Relaxed crystal structures

SrCu5 (P6/mmm), relaxed in optB86b-vdW:
{"group": "P6/mmm", "cell": {"a": 5.225, "c": 4.011}, "sites": [["Sr", "1a", 0, 0, 0], ["Cu", "2c", "1/3", "2/3", 0], ["Cu", "3g", 0.5, 0, 0.5]]}

Cu8Si (I4/mmm), relaxed in optB86b-vdW:
{"group": "I4/mmm", "cell": {"a": 7.603, "c": 3.665}, "sites": [["Cu", "8h", 0.3346, 0.3346, 0], ["Cu", "8i", 0.3321, 0, 0], ["Si", "2a", 0, 0, 0]]}

As3Se2 (R-3m), relaxed in optB86b-vdW:
{"group": "R-3m", "cell": {"a": 3.722, "c": 27.63}, "sites": [["As", "3a", 0, 0, 0], ["As", "6c", 0, 0, 0.191], ["Se", "6c", 0, 0, 0.3916]]}

As3Se2 (R-3m), relaxed in optB86b-vdW:
{"group": "R-3m", "cell": {"a": 3.755, "c": 26.139}, "sites": [["As", "3a", 0, 0, 0], ["As", "6c", 0, 0, 0.3957], ["Se", "6c", 0, 0, 0.2101]]}

Hf3Si2 (P4/mbm), relaxed in optB86b-vdW:
{"group": "P4/mbm", "cell": {"a": 7.008, "c": 3.632}, "sites": [["Hf", "2a", 0, 0, 0], ["Hf", "4h", 0.174, 0.674, 0.5], ["Si", "4g", 0.376, 0.876, 0]]}

Mg5In3 (Fmmm), relaxed in optB86b-vdW:
{"group": "Fmmm", "cell": {"a": 6.426, "b": 8.801, "c": 12.858}, "sites": [["Mg", "4a", 0, 0, 0], ["Mg", "16j", 0.25, 0.25, 0.1253], ["In", "4b", 0, 0, 0.5], ["In", "8i", 0, 0, 0.2414]]}

Mg5In3 (Cmmm), relaxed in optB86b-vdW:
{"group": "Cmmm", "cell": {"a": 9.156, "b": 8.749, "c": 4.533}, "sites": [["In", "2a", 0, 0, 0], ["In", "4h", 0.2695, 0, 0.5], ["Mg", "2b", 0.5, 0, 0], ["Mg", "4e", 0.25, 0.25, 0], ["Mg", "4j", 0, 0.2374, 0.5]]}
